Relaxed point defects in ZrO2 (Pca21)

Each is one defect in a periodic cell, named by the atoms that it adds and removes. Nearby atoms may have rearranged, and its site needn't be the most stable one. Unless it was free, the lattice is the bulk crystal's, which may come from another functional.

One interstitial Na atom (NaO64Zr32, charge -1), loosely relaxed in r2SCAN:
97
Lattice="10.5737 0 0 5.2868 -10.1458 0 5.2868 0 -10.1966" pbc="T T T"
Zr 13.444 -1.155 -10.163
Zr 7.999 -1.248 -10.121
O 19.796 -9.782 -9.05
O 12.044 -5.169 -8.951
O 9.35 -4.857 -8.957
O 14.67 -4.834 -8.963
O 12.064 -10.114 -8.937
O 14.673 -9.955 -8.897
O 17.265 -5.254 -8.948
O 11.962 -0.247 -8.911
O 6.259 -2.665 -8.785
O 11.433 -7.686 -8.612
O 16.582 -7.941 -8.401
O 13.999 -7.226 -8.425
O 11.327 -2.881 -8.367
O 8.674 -7.249 -8.323
O 8.683 -2.198 -8.349
O 14.059 -2.185 -8.331
Zr 18.238 -9 -7.67
Zr 13.173 -8.9 -7.675
Zr 15.727 -6.176 -7.677
Zr 10.439 -6.135 -7.712
Zr 7.683 -3.899 -7.661
Zr 13.107 -3.869 -7.663
Zr 10.409 -1.212 -7.656
Na 10.377 -9.004 -7.505
Zr 5.28 -1.718 -7.26
O 14.431 -9.95 -6.38
O 6.628 -5.402 -6.357
O 11.803 -5.251 -6.399
O 14.406 -4.963 -6.366
O 9.175 -4.86 -6.386
O 11.734 -0.185 -6.362
O 9.068 -10.089 -6.348
O 6.47 -0.138 -6.331
O 7.113 -2.728 -5.983
O 12.501 -7.959 -5.858
O 9.919 -7.342 -5.915
O 15.15 -7.287 -5.873
O 7.238 -8.01 -5.803
O 12.502 -2.882 -5.845
O 9.84 -2.189 -5.817
O 4.512 -2.212 -5.452
Zr 5.467 -3.986 -5.168
Zr 16.015 -8.938 -5.099
Zr 8.151 -6.299 -5.144
Zr 13.362 -6.295 -5.112
Zr 10.732 -3.89 -5.132
Zr 13.321 -1.191 -5.056
Zr 8.083 -1.132 -5.127
Zr 10.73 -8.975 -4.932
O 11.973 -5.3 -3.853
O 9.348 -9.985 -3.76
O 14.634 -9.967 -3.843
O 6.746 -5.29 -3.836
O 9.357 -4.909 -3.845
O 14.631 -4.918 -3.841
O 6.715 -0.203 -3.779
O 11.969 -0.19 -3.805
O 8.711 -7.341 -3.356
O 8.626 -2.22 -3.351
O 6.001 -7.96 -3.283
O 13.94 -7.3 -3.306
O 11.273 -2.911 -3.326
O 11.323 -7.957 -3.242
O 5.994 -2.927 -3.244
O 3.294 -2.169 -3.172
Zr 7.778 -8.993 -2.552
Zr 5.132 -6.253 -2.571
Zr 10.393 -6.245 -2.56
Zr 7.756 -3.879 -2.562
Zr 13.073 -3.927 -2.601
Zr 10.397 -1.219 -2.601
Zr 13.081 -8.98 -2.523
Zr 5.098 -1.259 -2.509
O 14.451 -10.008 -1.33
O 6.492 -5.258 -1.278
O 11.804 -5.294 -1.301
O 3.861 -4.905 -1.288
O 9.13 -4.929 -1.307
O 1.193 -0.228 -1.281
O 6.5 -0.19 -1.258
O 9.102 -9.984 -1.223
O 12.526 -2.9 -0.867
O 7.22 -7.92 -0.848
O 4.549 -7.284 -0.786
O 9.854 -7.287 -0.761
O 9.821 -2.238 -0.826
O 12.517 -7.975 -0.712
O 7.227 -2.863 -0.721
O 4.564 -2.178 -0.674
Zr 5.474 -8.971 -0.092
Zr 10.77 -3.878 -0.097
Zr 10.711 -8.985 -0.023
Zr 8.068 -6.267 -0.014
Zr 13.398 -6.286 0
Zr 5.471 -3.86 -0.023

One interstitial Na atom (NaO128Zr64, charge +1), loosely relaxed in r2SCAN:
193
Lattice="0 10.1458 10.1966 0 10.1458 -10.1966 -10.5737 10.1458 0" pbc="T T T"
O -1.185 10.32 -8.906
O -3.859 15.034 -8.911
O -6.495 15.407 -8.919
O -1.927 13.018 -8.386
O -7.191 18.069 -8.367
Zr -5.442 14.033 -7.651
Zr -0.144 8.958 -7.64
Zr -2.802 11.337 -7.64
Zr -8.087 16.382 -7.642
O -1.436 10.329 -6.357
O -4.064 15.034 -6.365
O -6.713 15.399 -6.366
O -9.384 20.13 -6.337
O -0.706 7.95 -5.84
O -3.354 12.335 -5.817
O -5.99 13.024 -5.834
O -0.718 13.024 -5.836
O -8.645 17.413 -5.837
O -3.354 17.417 -5.829
O -5.997 18.081 -5.808
O -8.681 22.501 -5.739
Zr -2.489 8.947 -5.105
Zr -5.128 11.329 -5.104
Zr -7.763 14.026 -5.101
Zr -2.482 14.04 -5.102
Zr -10.418 16.394 -5.099
Zr -5.122 16.389 -5.089
Zr -7.768 19.08 -5.071
Zr -10.462 21.485 -5.058
O -1.188 5.242 -3.807
O -3.865 9.952 -3.826
O -6.514 10.329 -3.831
O -1.229 10.318 -3.813
O -9.131 15.034 -3.816
O -3.859 15.018 -3.811
O -6.497 15.398 -3.813
O -1.221 15.403 -3.815
O -9.148 20.112 -3.81
O -3.852 20.107 -3.812
O -6.494 20.483 -3.808
O -9.148 25.175 -3.819
O -1.914 7.946 -3.284
O -4.572 12.322 -3.258
O -7.198 13.013 -3.306
O -1.921 13.011 -3.293
O -9.846 17.433 -3.301
O -4.569 17.41 -3.269
O -7.208 18.113 -3.267
O -1.925 18.101 -3.263
O -7.212 23.179 -3.287
O -9.881 22.47 -3.236
Zr -2.791 6.258 -2.554
Zr -5.462 8.96 -2.561
Zr -0.143 8.973 -2.551
Zr -8.124 11.331 -2.631
Zr -2.786 11.315 -2.58
Zr -8.1 16.43 -2.573
Zr -2.806 16.401 -2.559
Zr -8.081 21.482 -2.553
Zr -0.131 3.863 -2.532
Zr -5.448 14.011 -2.543
Zr -0.16 14.035 -2.544
Zr -5.431 19.119 -2.544
O -1.428 5.267 -1.264
O -4.031 9.93 -1.278
O -6.738 10.315 -1.274
O -1.41 10.347 -1.271
O -4.073 15.023 -1.263
O -9.378 15.13 -1.28
O -6.701 15.436 -1.289
O -1.425 15.416 -1.267
O -9.342 20.113 -1.269
O -4.061 20.106 -1.264
O -6.702 20.488 -1.269
O -9.355 25.181 -1.272
O -8.806 12.578 -0.953
O -3.319 12.351 -0.756
O -8.641 27.545 -0.754
O -0.763 2.883 -0.735
O -3.333 7.256 -0.722
O -5.987 7.936 -0.738
O -0.689 7.975 -0.737
O -6.05 12.983 -0.686
O -0.7 13.049 -0.715
O -8.626 17.43 -0.724
O -3.335 17.406 -0.724
O -5.976 18.113 -0.717
O -0.693 18.112 -0.716
O -8.626 22.488 -0.726
O -3.365 22.493 -0.738
O -5.993 23.18 -0.729
Zr -7.805 14.203 -0.05
Zr -2.496 3.9 -0.01
Zr -5.107 6.246 -0.004
Zr -7.744 8.842 0.037
Zr -2.447 8.951 -0.006
Zr -4.954 11.308 -0.002
Zr -10.474 11.356 0.004
Zr -2.468 14.059 0.004
Zr -10.432 16.436 0.009
Zr -5.101 16.424 -0.003
Zr -7.756 19.118 -0.004
Zr -2.474 19.101 0.007
Zr -10.4 21.485 -0.006
Zr -5.115 21.481 -0.004
Zr -7.763 24.186 -0.006
Zr -10.415 26.545 -0.009
Na -7.577 11.548 0.236
O -1.219 5.259 1.283
O -3.764 9.981 1.288
O -9.028 10.061 1.291
O -6.347 10.267 1.295
O -1.176 10.335 1.287
O -3.855 15.043 1.279
O -9.152 15.067 1.275
O -6.509 15.418 1.265
O -1.208 15.418 1.282
O -9.127 20.113 1.275
O -3.839 20.114 1.283
O -6.486 20.485 1.279
O -9.146 25.19 1.278
O -4.548 7.273 1.803
O -1.902 7.94 1.809
O -9.855 12.364 1.812
O -4.531 12.356 1.803
O -7.263 13.019 1.806
O -1.919 13.036 1.807
O -9.851 17.421 1.831
O -4.562 17.419 1.819
O -7.213 18.109 1.832
O -1.92 18.098 1.832
O -9.849 22.49 1.819
O -4.57 22.485 1.826
O -7.212 23.181 1.817
O -9.821 27.604 1.779
Zr -0.168 3.895 2.545
Zr -2.796 6.258 2.549
Zr -0.145 8.967 2.547
Zr -5.456 14.029 2.522
Zr -0.156 14.03 2.542
Zr -5.44 19.116 2.541
Zr -8.077 21.48 2.54
Zr -5.401 8.942 2.574
Zr -2.761 11.351 2.572
Zr -8.087 16.428 2.561
Zr -2.799 16.399 2.551
Zr -8.095 11.382 2.768
O -1.424 5.264 3.833
O -4.062 9.973 3.838
O -1.422 10.317 3.836
O -9.349 15.025 3.828
O -4.081 15.016 3.825
O -6.697 15.406 3.821
O -1.425 15.404 3.836
O -9.34 20.096 3.821
O -4.07 20.104 3.829
O -6.702 20.479 3.823
O -9.359 25.177 3.83
O -6.716 10.296 3.863
O -6.05 12.974 4.305
O -0.729 13.006 4.333
O -0.703 7.952 4.378
O -3.36 12.343 4.384
O -8.634 17.396 4.385
O -3.349 17.399 4.37
O -5.991 18.095 4.364
O -8.635 22.479 4.358
Zr -2.472 8.952 5.111
Zr -5.116 11.329 5.109
Zr -2.474 14.036 5.103
Zr -7.749 14.083 5.11
Zr -10.419 16.403 5.1
Zr -5.109 16.405 5.092
Zr -7.755 19.102 5.08
Zr -10.419 21.466 5.064
O -1.209 10.331 6.386
O -3.85 15.037 6.379
O -6.498 15.401 6.366
O -9.155 20.084 6.367
O -9.869 22.489 6.825
O -4.57 12.346 6.91
O -1.918 13.028 6.922
O -9.866 17.408 6.931
O -4.572 17.415 6.921
O -7.215 18.092 6.909
Zr -2.798 11.338 7.646
Zr -8.091 16.396 7.628
Zr -0.151 8.966 7.66
Zr -5.441 14.033 7.65
O -1.436 10.339 8.94
O -4.067 15.033 8.927
O -6.71 15.408 8.918
O -9.362 20.18 8.948
